Relaxed structures: NiRh on amorphous Al2O3

The learned potential PET-MAD made the oxide and the electrode by melting and quenching. DFT then relaxed the atoms toward forces of 0.1 eV/Å.

A periodic stack of oxide and electrode (Al58Ni50O87Rh49), relaxed in r2SCAN:
244
Lattice="10.5 0 0 0 10.5 0 0 0 27.9401" pbc="T T T"
Al 2.244 6.04 0.071
O 8.598 2.259 0.35
Al 1.301 2.885 0.427
O 0.581 6.533 0.361
O 8.627 8.211 0.54
O 6.131 6.552 0.575
Al 8.075 9.974 0.566
O 2.96 2.176 0.687
O 8.796 5.719 0.749
Al 4.411 1.123 0.825
O 10.458 3.813 1.242
O 0.59 1.177 1.281
Al 4.861 5.565 1.335
Al 7.279 7.515 1.458
O 2.214 9.095 1.483
O 3.231 6.133 1.647
O 6.645 9.125 1.63
Al 10.237 5.492 1.831
O 8.278 0.386 2.122
Al 8.859 2.083 2.108
O 5.4 1.023 2.293
O 7.536 3.171 2.697
O 5.509 4.798 2.745
Al 6.616 10.296 2.937
Al 0.68 0.84 2.977
O 0.861 6.138 3.034
O 7.18 6.797 3.068
Al 1.975 9.207 3.121
Al 6.097 2.299 3.335
Al 7.395 4.923 3.269
Al 2.571 6.245 3.271
O 9.171 5.245 3.435
O 10.117 2.127 3.502
O 0.215 9.651 3.469
O 2.322 0.42 3.617
O 2.6 7.865 4.035
O 5.794 9.187 4.226
O 6.961 1.027 4.272
O 3.021 4.915 4.288
O 4.861 2.856 4.408
Al 6.358 7.51 4.439
Al 4.858 4.68 4.512
Al 10.382 5.956 4.534
O 6.802 4.56 4.913
O 5.035 6.471 4.933
Al 10.462 2.877 5.13
Al 10.38 9.249 5.163
Al 2.339 0.676 5.407
O 0.547 4.569 5.425
O 0.188 7.51 5.367
O 1.406 2.079 5.619
O 7.431 7.615 5.819
Al 2.193 7.998 5.815
Al 5.094 9.799 5.804
O 4.06 0.768 5.875
Al 7.714 1.063 5.864
O 8.875 2.536 5.856
O 1.489 9.657 5.883
O 9.008 10.106 5.859
Al 2.345 4.654 6.055
Al 4.771 2.467 6.154
Al 7.626 3.765 6.237
O 4.215 4.25 6.345
O 3.948 8.538 6.288
O 2.62 6.411 6.501
O 6.531 2.368 6.604
Al 4.381 6.793 6.562
O 6.611 10.202 6.658
Al 7.933 9.039 6.8
O 8.242 5.099 7.138
Al 7.412 6.612 7.406
O 5.673 6.764 7.706
O 8.434 7.945 8.028
Ni 3.661 1.387 8.201
Ni 4.309 3.752 8.262
Rh 1.884 3.506 8.627
Ni 6.002 2.075 8.653
Ni 9.773 0.984 8.906
Ni 9.146 4.931 8.884
Ni 2.931 9.603 8.917
Ni 8.182 2.814 9.218
Ni 4.955 7.883 9.222
Rh 5.322 10.302 9.204
Ni 9.66 7.347 9.398
Rh 1.622 1.059 9.632
Ni 0.534 9.317 9.754
Ni 3.284 5.124 9.935
Rh 7.668 0.404 9.954
Rh 0.769 5.567 10.043
Ni 10.403 3.039 10.051
Rh 6.028 4.016 10.183
Rh 7.402 6.4 10.211
Rh 2.563 7.627 10.229
Rh 3.792 2.523 10.351
Ni 8.884 8.953 10.949
Rh 4.976 6.393 11.124
Ni 9.109 4.789 11.223
Rh 6.388 8.707 11.231
Rh 3.812 10.38 11.175
Rh 10.052 0.7 11.349
Ni 5.81 1.474 11.324
Ni 1.951 3.846 11.355
Ni 0.308 7.574 11.514
Rh 8.053 2.564 11.572
Ni 1.574 9.504 11.868
Rh 2.012 1.512 12.146
Ni 6.859 5.047 12.217
Ni 2.641 5.978 12.173
Ni 3.785 8.21 12.348
Ni 7.71 0.093 12.423
Rh 4.43 4.154 12.409
Rh 8.535 6.965 12.446
Rh 10.481 3.037 12.592
Rh 0.287 5.564 12.946
Ni 4.115 1.807 13.293
Ni 5.753 7.111 13.34
Rh 9.889 9.352 13.29
Rh 5.415 10.053 13.306
Rh 6.452 2.489 13.595
Ni 8.937 1.569 13.797
Rh 8.542 4.259 13.839
Rh 1.786 7.683 13.808
Rh 2.231 3.69 13.889
Ni 7.49 8.686 13.92
Rh 2.815 10.188 13.926
Ni 0.601 0.883 14.028
Ni 5.87 4.847 14.318
Ni 3.61 5.793 14.46
Ni 7.571 6.355 14.687
Ni 4.185 8.288 14.722
Rh 9.829 7.248 14.81
Ni 7.202 0.465 14.856
Rh 0.025 3.174 15.319
Ni 1.085 5.562 15.258
Rh 4.83 0.852 15.507
Rh 4.416 3.332 15.469
Ni 7.957 2.637 15.62
Rh 2.21 1.602 15.725
Rh 0.847 9.349 15.699
Ni 8.857 9.476 15.674
Ni 5.603 6.797 15.811
Rh 6.177 9.128 16.128
Ni 10.085 0.982 16.313
Rh 2.628 7.226 16.324
Rh 9.043 5.049 16.366
Ni 2.301 4.047 16.509
Ni 6.627 4.546 16.536
Ni 8.127 7.447 16.698
Rh 3.311 9.736 16.692
Ni 6.125 2.262 17.108
Rh 4.251 5.353 17.099
Rh 0.132 6.923 17.257
Rh 7.856 0.446 17.416
Rh 8.825 2.796 17.817
Ni 1.311 0.208 17.872
Rh 3.639 2.026 17.866
Rh 0.946 2.598 17.871
Rh 9.683 9.143 18.047
Ni 6.429 6.395 18.064
Rh 5.442 0.102 18.233
Rh 4.534 7.968 18.155
Rh 2.119 5.714 18.43
Ni 7.043 8.643 18.399
Rh 1.897 8.4 18.479
Rh 10.258 4.758 18.61
Rh 5.362 3.906 18.724
Ni 7.757 4.648 18.767
Ni 9.807 0.933 18.963
Ni 8.724 6.889 18.964
Ni 3.284 10.272 19.156
Ni 6.995 2.002 19.361
Ni 7.894 10.275 19.802
Al 6.343 5.913 20.394
O 1.778 6.226 20.451
O 9.356 7.415 20.778
O 6.055 2.156 21.074
O 4.793 4.995 21.053
O 6.448 7.515 21.226
Al 3.221 5.795 21.364
Al 0.362 6.731 21.386
O 7.234 4.913 21.679
O 7.711 9.847 21.738
Al 8.082 8.105 21.761
Al 5.851 3.716 21.902
Al 6.444 0.612 21.98
O 10.288 5.217 22.239
O 3.671 7.302 22.232
Al 5.201 8.135 22.334
O 5.014 9.924 22.462
O 2.432 5.179 22.822
Al 8.6 5.189 22.754
O 0.893 7.654 22.807
O 3.998 1.962 23.28
O 8.581 7.069 23.298
O 6.751 1.594 23.404
O 5.544 4.05 23.634
Al 0.899 4.785 23.575
Al 3.984 0.211 23.692
Al 2.428 6.919 23.651
O 5.947 7.351 23.736
O 8.726 3.845 23.824
O 2.269 0.542 24.275
O 1.099 3.184 24.311
Al 5.412 5.683 24.269
Al 10.134 7.433 24.334
Al 2.638 2.321 24.398
Al 7.943 2.417 24.367
Al 5.311 2.322 24.595
O 0.908 6.178 24.712
O 2.887 8.507 24.654
O 3.816 6.156 24.822
O 10.421 9.221 24.787
O 9.286 1.427 25.027
O 4.97 0.457 25.122
Al 7.158 7.674 25.15
Al 1.601 9.654 25.082
O 7.544 9.423 25.169
Al 9.055 10.186 25.521
Al 10.385 2.779 25.593
O 3.773 2.906 25.617
O 6.576 5.934 25.597
O 6.755 2.559 25.657
Al 4.001 7.597 25.763
O 9.001 7.228 25.872
O 5.546 8.294 26.163
O 9.749 4.118 26.415
Al 5.744 10.042 26.408
O 0.862 1.968 26.829
O 1.678 9.852 26.847
Al 6.281 5.362 27.185
O 3.06 7.457 27.241
O 9.47 10.252 27.262
O 6.934 0.368 27.422
Al 6.953 2.261 27.41
Al 3.777 3.331 27.353
Al 9.512 6.977 27.549
Al 0.51 0.433 27.638
O 2.191 4.312 27.642
O 4.629 4.882 27.642
O 7.204 4.056 27.692
O 5.244 2.334 27.845
O 4.326 10.14 27.767
Al 8.958 4.008 27.925
Al 2.909 9.113 27.905

A periodic stack of oxide and electrode (Al58Ni50O87Rh49), relaxed in r2SCAN:
244
Lattice="10.5 0 0 0 10.5 0 0 0 27.5608" pbc="T T T"
O 9.983 1.067 0.054
O 7.144 2.566 0.294
O 6.879 7.667 0.382
O 2.516 1.853 0.538
O 2.271 9.969 0.53
Al 2.22 8.092 0.567
O 4.135 8.161 0.735
Al 8.313 1.324 0.846
Al 0.429 10.139 0.892
O 5.125 3.804 1.035
Al 6.94 4.295 1.088
O 0.297 3.331 1.208
Al 1.421 4.8 1.254
O 2.313 6.468 1.347
O 0.626 8.434 1.558
O 10.383 5.583 1.896
Al 2.632 0.75 1.982
Al 7.168 7.436 2.126
O 6.625 5.778 2.192
O 7.966 3.826 2.426
Al 9.695 4.01 2.397
Al 4.462 8.511 2.419
O 0.909 0.579 2.461
O 8.68 0.885 2.453
Al 4.134 3.572 2.475
Al 10.453 7.194 2.582
O 2.607 4.439 2.663
O 6.172 8.775 2.797
O 3.82 1.868 2.938
O 8.737 7.597 2.918
Al 2.691 6.17 3.022
O 3.409 9.752 3.11
Al 10.058 1.232 3.447
O 4.126 7.058 3.415
O 10.097 3.01 3.796
Al 7.008 4.811 3.804
O 1.271 6.848 3.79
O 5.08 4.167 3.871
O 8.928 5.43 4.402
Al 6.401 9.533 4.437
O 6.157 0.758 4.543
Al 4.525 1.452 4.505
O 6.696 6.464 4.707
Al 8.416 7.141 4.728
Al 3.291 9.437 4.946
O 9.945 0.493 5.042
O 7.495 3.501 5.039
Al 5.044 6.97 4.989
Al 9.246 3.86 5.137
O 4.959 8.755 5.184
O 7.8 8.882 5.167
O 9.956 7.869 5.414
O 3.317 0.605 5.452
Al 4.207 4.07 5.544
Al 1.046 7.138 5.53
Al 6.818 2.06 5.748
O 4.135 5.775 5.845
O 2.278 8.352 5.819
Al 9.347 9.491 5.793
O 5.084 2.551 5.855
O 2.61 3.315 5.89
O 0.735 5.602 6.255
O 10.12 3.147 6.452
Al 9.921 1.307 6.814
O 8.004 1.407 6.789
Al 2.839 1.682 6.866
Al 1.175 4 6.869
O 1.184 1.333 7.24
O 9.696 10.059 7.367
Ni 3.013 8.249 7.696
Ni 4.062 5.826 7.803
Ni 9.979 6.193 7.839
Ni 7.19 0.876 8.503
Rh 4.647 2.167 8.529
Ni 2.689 3.811 8.834
Rh 1.857 6.318 8.76
Rh 7.859 7.186 8.883
Ni 8.603 4.617 8.998
Ni 8.934 9.553 8.999
Rh 4.104 10.27 9.028
Ni 1.598 1.311 9.146
Rh 6.172 5.291 9.082
Ni 0.378 4.4 9.213
Rh 4.767 7.696 9.275
Rh 6.939 2.963 9.65
Rh 9.563 2.296 9.694
Rh 6.524 9.358 9.791
Rh 10.281 7.512 9.923
Rh 2.331 8.655 10.023
Rh 3.902 5.432 10.224
Ni 3.941 2.891 10.643
Rh 0.252 10.21 10.622
Ni 5.547 1.042 10.774
Rh 8.085 0.571 10.942
Ni 7.983 5.812 10.89
Rh 1.451 2.989 10.957
Ni 8.306 8.326 11.133
Rh 1.298 5.619 11.184
Rh 2.868 0.653 11.268
Ni 9.648 4.209 11.38
Ni 4.5 9.311 11.41
Rh 6.019 7.101 11.63
Rh 5.745 4.35 11.702
Ni 7.719 2.87 11.933
Rh 3.342 7.192 12.031
Ni 0.986 8.128 12.016
Rh 10.067 1.781 12.229
Ni 9.778 6.461 12.392
Ni 6.6 9.811 12.523
Rh 3.186 4.397 12.571
Ni 9.273 9.8 12.716
Ni 4.619 2.122 12.762
Rh 1.133 10.288 13.141
Ni 0.626 4.038 13.317
Rh 7.579 5.385 13.288
Rh 2.181 2.106 13.431
Rh 7.961 7.873 13.542
Ni 7.959 1.086 13.56
Ni 3.71 10.464 13.627
Rh 1.625 6.292 13.713
Rh 4.998 8.261 13.727
Ni 5.079 5.68 13.764
Ni 8.921 3.419 13.965
Rh 6.415 3.225 14.059
Ni 10.453 8.18 14.14
Ni 2.525 8.503 14.316
Ni 5.699 0.868 14.518
Ni 10.487 1.747 14.62
Rh 3.835 3.452 14.88
Rh 9.71 5.713 14.857
Ni 9.649 10.158 15.118
Rh 7.242 9.667 15.197
Ni 3.552 6.646 15.468
Rh 6.508 7.018 15.522
Rh 1.628 10.472 15.616
Rh 1.689 4.749 15.755
Rh 8.11 1.882 15.913
Ni 4.873 9.236 15.921
Ni 1.82 2.368 16.027
Ni 7.682 4.462 15.962
Ni 1.041 7.186 15.979
Ni 10.03 3.587 16.105
Rh 3.92 0.982 16.247
Rh 8.967 7.811 16.175
Ni 5.686 2.617 16.317
Rh 5.22 5.031 16.407
Ni 10.377 1.353 17.047
Rh 2.764 8.54 16.96
Ni 6.322 0.534 17.197
Ni 0.329 9.194 17.218
Ni 8.628 10.163 17.277
Ni 3.41 3.573 17.428
Ni 4.771 7.183 17.592
Rh 6.733 8.626 17.646
Rh 10.274 6.04 17.701
Rh 2.516 5.977 17.793
Rh 7.418 6.094 17.856
Ni 2.174 1.036 18.037
Rh 0.974 3.471 18.124
Ni 8.986 4.023 18.145
Rh 6.62 3.642 18.216
Rh 4.417 9.847 18.35
Ni 4.691 1.889 18.473
Rh 8.21 1.674 18.571
Rh 9.091 8.171 18.759
Ni 4.771 5.095 18.88
Ni 10.297 0.152 19.034
Ni 1.865 9.371 19.039
Al 3.407 0.597 20.371
O 4.818 1.96 20.464
O 7.691 0.914 20.62
O 7.934 8.499 20.562
O 10.311 3.525 20.841
O 4.772 4.606 20.802
Al 9.103 2.262 20.888
O 2.313 9.761 20.877
O 10.171 0.761 21.004
O 2.443 2.012 21.115
Al 8.773 9.953 21.122
Al 6.045 0.967 21.243
O 4.882 10.108 21.157
Al 3.837 3.196 21.334
Al 7.468 7.227 21.598
O 5.636 7.276 21.612
Al 1.239 3.188 21.701
Al 0.863 10.152 21.689
O 7.384 5.41 21.903
Al 5.587 5.548 21.949
O 10.186 8.885 21.912
O 2.456 4.441 21.974
Al 4.736 8.694 22.164
O 8.525 2.681 22.634
O 6.247 1.539 22.865
O 8.347 10.232 22.87
Al 8.328 4.401 23.056
O 4.173 3.031 23.153
O 8.038 7.588 23.22
O 3.346 8.647 23.309
O 1.248 0.059 23.394
O 0.893 2.817 23.457
Al 3.357 4.554 23.468
Al 9.342 8.804 23.495
O 4.891 5.482 23.614
O 5.718 9.115 23.591
Al 7.893 1.245 23.696
O 9.731 5.019 23.953
Al 1.875 9.091 24.168
Al 5.239 2.069 24.263
Al 0.627 1.361 24.409
O 0.362 8.218 24.385
Al 0.644 4.191 24.52
Al 6.972 8.294 24.474
O 7.413 4.48 24.621
O 2.216 5.033 24.723
Al 4.322 9.589 24.66
O 9.453 0.999 24.844
O 4.155 0.827 24.877
O 6.767 1.254 25.174
Al 5.771 5.151 25.194
O 8.396 9.037 25.215
O 6.591 6.865 25.52
O 2.774 9.502 25.629
O 5.182 3.454 25.668
Al 8.891 4.716 25.709
O 1.571 1.565 25.864
O 10.31 3.651 26.013
O 5.495 9.114 26.032
Al 0.139 7.741 26.058
O 9.426 6.486 26.24
Al 9.132 10.395 26.247
Al 2.7 5.673 26.355
O 4.433 6.11 26.354
Al 6.212 0.198 26.475
Al 2.987 0.654 26.623
O 1.737 7.184 26.591
Al 7.816 6.76 26.812
O 10.349 9.254 26.893
Al 5.256 7.613 27.001
O 7.658 5.035 27.167
O 4.851 0.993 27.311
Al 0.976 2.615 27.275
Al 5.426 2.666 27.261
O 2.055 4.339 27.253
O 7.701 10.493 27.37

A periodic stack of oxide and electrode (Al58Ni50O87Rh49), relaxed in r2SCAN:
244
Lattice="10.5 0 0 0 10.5 0 0 0 28.2195" pbc="T T T"
O 8.269 8.216 0.026
O 6.009 10.394 0.231
O 0.522 0.593 0.26
O 5.643 7.255 0.328
O 8.182 1.778 0.436
Al 6.364 5.697 0.531
Al 6.567 8.709 0.561
Al 9.329 6.981 0.723
Al 9.694 1.307 1.15
Al 2.017 1.187 1.228
Al 3.299 5.856 1.169
O 4.854 4.83 1.253
Al 1.838 8.535 1.424
O 7.886 6.146 1.545
Al 6.989 0.717 1.67
O 0.336 7.482 1.668
O 2.967 2.542 1.912
O 5.864 2.001 2.073
O 3.11 7.45 2.141
Al 4.651 3.196 2.191
O 2.027 5.03 2.208
O 6.837 9.358 2.209
O 2.118 10.14 2.213
O 0.444 1.919 2.389
O 8.744 0.604 2.484
Al 0.899 6.212 2.894
Al 8.112 5.822 3.219
Al 2.211 3.362 3.317
O 9.854 5.474 3.277
Al 9.901 1.103 3.69
O 3.978 3.913 3.719
O 7.732 4.233 3.916
Al 6.785 8.829 3.87
Al 2.097 0.029 3.955
Al 3.451 7.64 3.972
O 7.873 7.309 4.143
O 1.536 7.178 4.221
O 5.303 7.857 4.188
O 2.506 1.684 4.378
O 1.028 4.04 4.546
Al 9.671 4.142 4.483
O 0.383 10.344 4.511
O 3.149 9.316 4.658
O 9.47 2.357 4.804
O 7.126 10.258 4.803
Al 4.207 4.639 5.283
O 3.709 6.344 5.265
O 5.236 1.948 5.544
Al 7.267 4.138 5.665
Al 3.556 1.874 5.838
O 5.821 5.14 5.816
Al 5.334 7.033 5.822
Al 8.393 6.982 5.845
O 8.769 5.203 5.883
Al 1.022 7.205 5.92
Al 6.574 0.946 5.967
O 9.849 7.932 5.99
Al 0.025 9.595 6.139
O 3.143 3.592 6.278
Al 1.435 4.076 6.308
O 7.607 2.557 6.546
Al 3.199 9.384 6.49
Al 9.357 2.036 6.623
O 6.911 7.536 6.61
O 1.552 8.748 6.631
O 1.159 5.729 6.755
O 3.058 0.565 6.895
O 4.591 8.388 6.886
O 9.764 0.376 6.988
O 0.181 3.084 6.96
O 6.575 10.492 7.422
Al 6.158 8.829 7.726
Ni 0.978 5.347 8.628
Ni 7.011 3.153 8.688
Ni 2.516 0.654 8.855
Ni 0.365 3.022 8.865
Ni 10.307 0.469 8.989
Rh 2.8 3.435 9.112
Ni 6.956 5.688 9.275
Rh 7.789 10.493 9.346
Ni 4.543 1.768 9.585
Ni 3.559 8.829 9.626
Ni 2.814 6.041 9.761
Ni 6.754 8.039 9.794
Ni 8.89 2.26 9.89
Rh 5.11 4.206 10.014
Ni 9.621 4.779 9.964
Ni 9.425 8.837 9.977
Ni 4.926 6.724 10.081
Ni 5.513 10.077 10.131
Rh 0.551 6.963 10.44
Ni 1.179 9.587 10.511
Rh 1.21 1.68 10.738
Rh 6.6 1.744 10.808
Rh 8.447 6.78 10.932
Rh 7.584 4.153 11.031
Rh 1.355 4.377 11.03
Rh 3.388 0.235 11.26
Ni 3.478 2.834 11.437
Rh 9.47 0.433 11.579
Rh 2.684 7.81 11.622
Ni 7.584 9.162 11.59
Ni 5.126 8.422 11.715
Ni 3.714 5.339 11.795
Rh 9.749 3.093 12.099
Rh 6.127 6.067 12.25
Ni 5.597 3.526 12.442
Ni 10.028 5.632 12.427
Rh 10.18 8.474 12.423
Ni 5.858 0.146 12.557
Ni 1.312 10.483 12.829
Rh 7.568 1.914 13.205
Rh 1.66 2.72 13.16
Rh 1.845 5.494 13.442
Ni 8.079 7.189 13.404
Ni 3.865 9.636 13.415
Rh 4.097 1.707 13.633
Rh 7.913 4.578 13.616
Ni 4.152 7.07 13.576
Rh 8.171 9.962 13.748
Ni 6.101 8.446 13.91
Ni 4.159 4.578 14.034
Rh 1.904 8.163 14.023
Rh 10.016 1.507 14.154
Ni 10.321 4.147 14.431
Rh 10.253 6.833 14.584
Rh 5.97 3.061 14.876
Rh 10.466 9.569 14.937
Rh 6.126 6.029 14.966
Rh 5.917 0.194 15.121
Rh 2.006 0.84 15.105
Rh 2.175 3.632 15.442
Ni 8.359 3.002 15.552
Rh 3.037 6.301 15.67
Rh 8.269 8.248 15.695
Rh 3.66 9.042 15.752
Ni 8.584 5.532 15.904
Ni 8.35 0.596 16.009
Ni 4.113 1.571 16.231
Ni 5.916 8.239 16.332
Ni 4.376 4.005 16.383
Rh 0.086 2.25 16.619
Rh 0.52 5.382 16.581
Rh 1.336 8.058 16.615
Ni 6.737 4.438 17.047
Rh 6.524 1.94 17.198
Rh 4.953 6.211 17.387
Rh 10.196 10.156 17.428
Rh 2.437 0.024 17.596
Ni 7.394 6.771 17.591
Ni 2.42 2.573 17.655
Ni 8.949 3.807 17.672
Rh 5.085 10.142 17.681
Ni 2.691 4.952 17.772
Rh 9.674 7.573 17.79
Rh 7.709 9.452 18.082
Rh 3.302 8.129 18.289
Ni 8.751 1.485 18.366
Ni 4.299 1.676 18.71
Ni 4.917 3.908 18.655
Rh 0.638 4 18.833
Ni 1.215 6.505 18.777
Ni 5.755 8.055 18.889
Rh 0.756 1.389 19.067
Ni 0.964 8.896 19.14
Rh 9.114 5.598 19.246
Ni 6.583 0.78 19.322
Ni 7.16 3.197 19.294
Rh 6.436 5.623 19.495
Rh 3.79 6.003 19.631
Ni 2.894 3.49 19.797
Al 8.34 9.562 20.501
O 10.309 8.665 20.853
Al 8.157 1.756 21.13
O 9.356 0.41 21.229
O 6.98 0.254 21.261
O 6.776 3.044 21.43
O 2.31 9.713 21.401
O 4.482 1.093 21.532
O 2.923 6.428 21.498
O 1.169 1.499 21.614
O 6.545 5.664 21.606
O 9.346 5.72 21.561
O 4.981 8.572 21.609
Al 0.44 10.182 21.647
O 3.477 3.573 21.701
Al 3.171 8.17 21.711
O 7.9 8.206 21.736
Al 9.537 7.433 21.827
Al 2.788 0.866 21.904
Al 5.064 2.786 21.867
O 9.142 3.062 21.912
Al 7.945 4.545 21.886
Al 6.315 7.359 21.927
Al 5.516 10.231 22.041
Al 2.644 4.959 22.421
Al 0.289 2.811 22.452
O 0.951 4.463 22.787
O 10.425 7.203 23.394
O 0.526 9.828 23.405
O 2.858 7.952 23.472
Al 10.048 5.452 23.556
O 2.819 0.967 23.682
O 5.181 2.668 23.653
O 8.205 5.094 23.657
O 5.871 7.165 23.707
O 5.341 10.28 23.778
O 3.565 5.237 23.961
O 0.249 2.177 24.102
Al 4.12 6.925 24.275
Al 1.19 8.264 24.274
Al 1.262 0.563 24.473
Al 4.378 1.255 24.529
Al 6.989 6.019 24.616
Al 4.617 3.965 24.761
O 10.332 4.915 25.291
Al 5.379 9.327 25.332
O 5.789 5.046 25.355
O 1.815 9.506 25.51
O 3.642 2.724 25.559
O 1.536 6.971 25.634
Al 0.044 3.045 25.667
O 8.17 6.633 25.825
O 4.224 7.935 25.754
O 4.566 0.245 26.017
O 6.909 9.048 25.981
O 1.09 1.313 26.148
O 8.95 3.238 26.448
Al 8.398 8.377 26.441
O 9.879 9.248 26.374
Al 8.853 5.115 26.585
Al 2.45 2.351 26.745
Al 1.124 5.589 26.731
Al 2.667 7.889 26.665
O 1.379 3.759 26.819
Al 0.803 10.051 26.966
O 5.915 2.384 27.141
Al 4.981 1.005 27.546
Al 7.498 2.9 27.47
O 7.408 4.693 27.717
O 10.059 5.897 27.711
O 2.58 6.258 27.789
O 1.964 8.919 27.948
O 3.182 1.335 27.998
